Relaxed structures from a DFT study of SiHI2 adsorbed on Si-terminated hexagonal MoSi2(10-11)

They can include metastable forms and reference structures, such as a clean host or a free molecule. Learned potentials proposed many of the starting structures, and made any amorphous part.

A slab (HI2Mo18Si43), relaxed in rev-vdW-DF2 with the first 27 atoms held:
64
Lattice="10.3614 0 0 -1.1248 10.3002 0 0 0 22.5" pbc="T T F"
Si 4.466 0.665 6
Si 9.451 2.389 6.018
Si 7.545 4.098 6
Si 2.169 5.822 6.018
Si 0.262 7.532 6
Si 5.248 9.255 6.018
Si 1.502 1.751 6.596
Si 4.58 5.184 6.596
Si 7.659 8.617 6.596
Si 7.383 1.099 7.139
Mo 5.476 2.832 7.148
Si 0.1 4.532 7.139
Mo 8.555 6.265 7.148
Si 3.179 7.965 7.139
Mo 1.273 9.699 7.148
Mo 9.818 0.487 7.717
Mo 2.536 3.92 7.717
Mo 5.614 7.354 7.717
Si 3.408 1.566 8.296
Mo 8.417 3.292 8.287
Si 6.487 4.999 8.296
Mo 1.134 6.726 8.287
Si -0.796 8.433 8.296
Mo 4.213 10.159 8.287
Si 0.491 2.657 8.839
Si 3.57 6.09 8.839
Si 6.649 9.524 8.839
Si 1.393 0.364 9.357
Si 6.362 2.103 9.412
Si 4.456 3.802 9.392
Si 9.443 5.54 9.415
Si 7.545 7.237 9.367
Si 2.173 8.97 9.42
Si 8.756 1.469 10.016
Si 1.485 4.905 10.079
Si 4.569 8.329 10.063
Mo 2.353 2.533 10.542
Mo 5.427 5.976 10.488
Mo 8.496 9.425 10.485
Si 7.352 4.27 10.605
Si 0.07 7.687 10.555
Si 4.261 0.857 10.685
Mo 6.721 0.195 11.094
Mo 9.765 3.635 11.117
Mo 2.502 7.05 11.194
Mo 8.352 6.507 11.602
Mo 1.005 9.877 11.574
Mo 5.352 3.079 11.689
Si 0.21 1.279 11.795
Si 6.456 8.174 11.839
Si 3.36 4.661 11.851
Si 7.768 2.307 12.184
Si 0.363 5.857 12.24
Si 3.4 9.252 12.255
Si 1.322 3.526 12.814
Si 4.521 6.909 12.805
Si 9.371 8.579 12.816
Si 8.745 0.008 12.867
Si 6.381 5.489 12.873
Si 2.357 1.462 13.121
H 5.962 3.909 13.217
Si 4.466 2.182 13.867
I 4.083 10.114 14.843
I 4.403 3.489 15.988

A slab (HI2Mo18Si43), relaxed in rev-vdW-DF2 with the first 27 atoms held:
64
Lattice="10.3614 0 0 -1.1248 10.3002 0 0 0 22.5" pbc="T T F"
Si 4.466 0.665 6
Si 9.451 2.389 6.018
Si 7.545 4.098 6
Si 2.169 5.822 6.018
Si 0.262 7.532 6
Si 5.248 9.255 6.018
Si 1.502 1.751 6.596
Si 4.58 5.184 6.596
Si 7.659 8.617 6.596
Si 7.383 1.099 7.139
Mo 5.476 2.832 7.148
Si 0.1 4.532 7.139
Mo 8.555 6.265 7.148
Si 3.179 7.965 7.139
Mo 1.273 9.699 7.148
Mo 9.818 0.487 7.717
Mo 2.536 3.92 7.717
Mo 5.614 7.354 7.717
Si 3.408 1.566 8.296
Mo 8.417 3.292 8.287
Si 6.487 4.999 8.296
Mo 1.134 6.726 8.287
Si -0.796 8.433 8.296
Mo 4.213 10.159 8.287
Si 0.491 2.657 8.839
Si 3.57 6.09 8.839
Si 6.649 9.524 8.839
Si 1.399 0.37 9.357
Si 6.344 2.117 9.418
Si 4.458 3.799 9.398
Si 9.443 5.532 9.421
Si 7.546 7.231 9.364
Si 2.169 8.968 9.415
Si 8.735 1.472 10.011
Si 1.489 4.9 10.082
Si 4.572 8.342 10.081
Mo 2.359 2.529 10.542
Mo 5.422 5.991 10.475
Mo 8.507 9.425 10.483
Si 7.351 4.269 10.589
Si 0.068 7.679 10.557
Si 4.264 0.839 10.688
Mo 6.73 0.201 11.099
Mo 9.781 3.636 11.139
Mo 2.504 7.041 11.176
Mo 5.35 3.077 11.645
Mo 8.332 6.496 11.601
Mo 0.995 9.869 11.585
Si 0.152 1.253 11.755
Si 3.403 4.685 11.835
Si 6.445 8.143 11.847
Si 7.747 2.363 12.188
Si 0.358 5.886 12.247
Si 3.405 9.219 12.249
Si 1.404 3.58 12.815
Si 6.33 5.23 12.816
Si 4.55 6.869 12.848
Si 9.349 8.572 12.823
Si 7.588 10.291 12.851
Si 2.233 1.437 13.087
I 4.717 2.186 14.353
Si 4.051 9.847 14.39
H 5.466 9.833 14.876
I 2.591 9.063 16.229

A slab (HI2Mo18Si43), relaxed in rev-vdW-DF2 with the first 27 atoms held:
64
Lattice="10.3614 0 0 -1.1248 10.3002 0 0 0 22.5" pbc="T T F"
Si 4.466 0.665 6
Si 9.451 2.389 6.018
Si 7.545 4.098 6
Si 2.169 5.822 6.018
Si 0.262 7.532 6
Si 5.248 9.255 6.018
Si 1.502 1.751 6.596
Si 4.58 5.184 6.596
Si 7.659 8.617 6.596
Si 7.383 1.099 7.139
Mo 5.476 2.832 7.148
Si 0.1 4.532 7.139
Mo 8.555 6.265 7.148
Si 3.179 7.965 7.139
Mo 1.273 9.699 7.148
Mo 9.818 0.487 7.717
Mo 2.536 3.92 7.717
Mo 5.614 7.354 7.717
Si 3.408 1.566 8.296
Mo 8.417 3.292 8.287
Si 6.487 4.999 8.296
Mo 1.134 6.726 8.287
Si -0.796 8.433 8.296
Mo 4.213 10.159 8.287
Si 0.491 2.657 8.839
Si 3.57 6.09 8.839
Si 6.649 9.524 8.839
Si 1.397 0.369 9.365
Si 6.372 2.103 9.422
Si 4.449 3.807 9.368
Si 9.443 5.532 9.432
Si 7.55 7.234 9.376
Si 2.165 8.965 9.428
Si 8.785 1.469 10.048
Si 1.49 4.922 10.091
Si 4.579 8.328 10.073
Mo 2.356 2.558 10.468
Mo 5.424 5.967 10.486
Mo 8.507 9.418 10.48
Si 4.27 0.821 10.612
Si 7.352 4.263 10.61
Si 0.07 7.701 10.576
Mo 6.721 0.198 11.116
Mo 9.801 3.617 11.177
Mo 2.505 7.07 11.201
Mo 8.337 6.484 11.615
Mo 1.052 9.916 11.592
Mo 5.269 3.031 11.674
Si 0.302 1.258 11.816
Si 3.4 4.721 11.852
Si 6.46 8.15 11.861
Si 7.742 2.334 12.189
Si 0.367 5.875 12.245
Si 3.464 9.271 12.303
Si 8.771 0.001 12.848
Si 3.022 1.682 12.81
Si 1.496 3.505 12.816
Si 4.579 6.897 12.826
Si 9.402 8.596 12.831
Si 6.296 5.226 12.859
Si 5.546 2.53 14.085
H 6.912 2.341 14.713
I 4.063 10.057 14.834
I 4.348 3.591 16.011

A slab (HI2Mo18Si43), relaxed in rev-vdW-DF2 with the first 27 atoms held:
64
Lattice="10.3614 0 0 -1.1248 10.3002 0 0 0 22.5" pbc="T T F"
Si 4.466 0.665 6
Si 9.451 2.389 6.018
Si 7.545 4.098 6
Si 2.169 5.822 6.018
Si 0.262 7.532 6
Si 5.248 9.255 6.018
Si 1.502 1.751 6.596
Si 4.58 5.184 6.596
Si 7.659 8.617 6.596
Si 7.383 1.099 7.139
Mo 5.476 2.832 7.148
Si 0.1 4.532 7.139
Mo 8.555 6.265 7.148
Si 3.179 7.965 7.139
Mo 1.273 9.699 7.148
Mo 9.818 0.487 7.717
Mo 2.536 3.92 7.717
Mo 5.614 7.354 7.717
Si 3.408 1.566 8.296
Mo 8.417 3.292 8.287
Si 6.487 4.999 8.296
Mo 1.134 6.726 8.287
Si -0.796 8.433 8.296
Mo 4.213 10.159 8.287
Si 0.491 2.657 8.839
Si 3.57 6.09 8.839
Si 6.649 9.524 8.839
Si 1.393 0.369 9.365
Si 6.352 2.091 9.44
Si 4.458 3.792 9.387
Si 9.449 5.542 9.414
Si 7.545 7.237 9.373
Si 2.175 8.96 9.415
Si 8.755 1.474 10.045
Si 1.512 4.904 10.069
Si 4.589 8.34 10.074
Mo 2.357 2.533 10.515
Mo 5.428 5.976 10.483
Mo 8.493 9.425 10.495
Si 4.239 0.823 10.639
Si 7.352 4.284 10.555
Si 0.072 7.68 10.556
Mo 9.804 3.647 11.119
Mo 2.507 7.037 11.171
Mo 6.711 0.214 11.285
Mo 8.339 6.479 11.607
Mo 1.014 9.861 11.584
Mo 5.341 3.049 11.666
Si 0.219 1.281 11.822
Si 3.419 4.676 11.86
Si 6.451 8.127 11.863
Si 7.837 2.551 12.215
Si 0.362 5.877 12.23
Si 3.408 9.142 12.265
Si 1.442 3.59 12.806
Si 6.308 5.197 12.838
Si 4.559 6.858 12.841
Si 9.387 8.537 12.812
Si 7.711 10.292 12.897
Si 2.431 1.487 13.027
H 4.799 2.311 13.383
Si 6.032 1.19 13.464
I 3.586 9.787 15.064
I 7.425 2.209 15.351

A slab (HI2Mo18Si43), relaxed in rev-vdW-DF2 with the first 27 atoms held:
64
Lattice="10.3614 0 0 -1.1248 10.3002 0 0 0 22.5" pbc="T T F"
Si 4.466 0.665 6
Si 9.451 2.389 6.018
Si 7.545 4.098 6
Si 2.169 5.822 6.018
Si 0.262 7.532 6
Si 5.248 9.255 6.018
Si 1.502 1.751 6.596
Si 4.58 5.184 6.596
Si 7.659 8.617 6.596
Si 7.383 1.099 7.139
Mo 5.476 2.832 7.148
Si 0.1 4.532 7.139
Mo 8.555 6.265 7.148
Si 3.179 7.965 7.139
Mo 1.273 9.699 7.148
Mo 9.818 0.487 7.717
Mo 2.536 3.92 7.717
Mo 5.614 7.354 7.717
Si 3.408 1.566 8.296
Mo 8.417 3.292 8.287
Si 6.487 4.999 8.296
Mo 1.134 6.726 8.287
Si -0.796 8.433 8.296
Mo 4.213 10.159 8.287
Si 0.491 2.657 8.839
Si 3.57 6.09 8.839
Si 6.649 9.524 8.839
Si 1.388 0.364 9.364
Si 6.374 2.103 9.418
Si 4.478 3.803 9.361
Si 9.421 5.547 9.418
Si 7.537 7.231 9.394
Si 2.16 8.967 9.42
Si 1.449 4.906 10.008
Si 8.777 1.469 10.068
Si 4.566 8.335 10.082
Mo 2.354 2.559 10.481
Mo 5.435 5.962 10.546
Mo 8.502 9.419 10.472
Si 4.272 0.815 10.557
Si 0.066 7.701 10.586
Si 7.343 4.271 10.7
Mo 9.812 3.63 11.105
Mo 2.493 7.071 11.134
Mo 6.703 0.18 11.178
Mo 5.206 3.001 11.591
Mo 8.427 6.509 11.642
Mo 1.048 9.934 11.602
Si 3.224 4.688 11.747
Si 0.281 1.276 11.842
Si 6.478 8.117 11.827
Si 0.463 5.794 12.189
Si 3.429 9.32 12.244
Si 7.651 2.35 12.27
Si 3.183 1.71 12.824
Si 4.472 7.03 12.814
Si -0.947 8.665 12.816
Si 7.625 10.283 12.829
Si 1.433 3.424 12.851
Si 5.268 4.879 13.091
I 7.777 5.697 14.357
Si 7.821 3.063 14.499
H 6.623 2.869 15.381
I 9.784 2.526 15.916

A slab (HI2Mo18Si43), relaxed in rev-vdW-DF2 with the first 27 atoms held:
64
Lattice="10.3614 0 0 -1.1248 10.3002 0 0 0 22.5" pbc="T T F"
Si 4.466 0.665 6
Si 9.451 2.389 6.018
Si 7.545 4.098 6
Si 2.169 5.822 6.018
Si 0.262 7.532 6
Si 5.248 9.255 6.018
Si 1.502 1.751 6.596
Si 4.58 5.184 6.596
Si 7.659 8.617 6.596
Si 7.383 1.099 7.139
Mo 5.476 2.832 7.148
Si 0.1 4.532 7.139
Mo 8.555 6.265 7.148
Si 3.179 7.965 7.139
Mo 1.273 9.699 7.148
Mo 9.818 0.487 7.717
Mo 2.536 3.92 7.717
Mo 5.614 7.354 7.717
Si 3.408 1.566 8.296
Mo 8.417 3.292 8.287
Si 6.487 4.999 8.296
Mo 1.134 6.726 8.287
Si -0.796 8.433 8.296
Mo 4.213 10.159 8.287
Si 0.491 2.657 8.839
Si 3.57 6.09 8.839
Si 6.649 9.524 8.839
Si 1.39 0.367 9.379
Si 6.367 2.099 9.409
Si 4.472 3.804 9.364
Si 9.461 5.54 9.415
Si 7.554 7.233 9.37
Si 2.137 8.965 9.446
Si 8.778 1.465 10.058
Si 1.502 4.911 10.063
Si 4.533 8.34 10.052
Mo 2.353 2.551 10.463
Si 7.357 4.242 10.531
Mo 5.401 5.994 10.516
Mo 8.525 9.406 10.531
Si 4.267 0.847 10.551
Si 0.068 7.73 10.663
Mo 6.7 0.2 11.122
Mo 9.788 3.611 11.159
Mo 2.519 7.049 11.307
Mo 5.275 3.035 11.592
Mo 8.313 6.426 11.61
Mo 1.109 9.981 11.647
Si 0.286 1.268 11.819
Si 3.367 4.645 11.803
Si 6.347 8.151 11.783
Si 7.66 2.421 12.225
Si 0.351 5.752 12.185
Si 3.531 9.393 12.209
Si 8.655 0.134 12.818
Si 3.252 1.823 12.812
Si 1.465 3.442 12.834
Si 6.418 5.005 12.79
Si 4.786 6.768 12.939
Si 8.552 8.366 13.033
Si 2.584 7.294 13.807
I 0.288 9.264 14.351
H 3.107 8.468 14.6
I 1.855 5.676 15.615
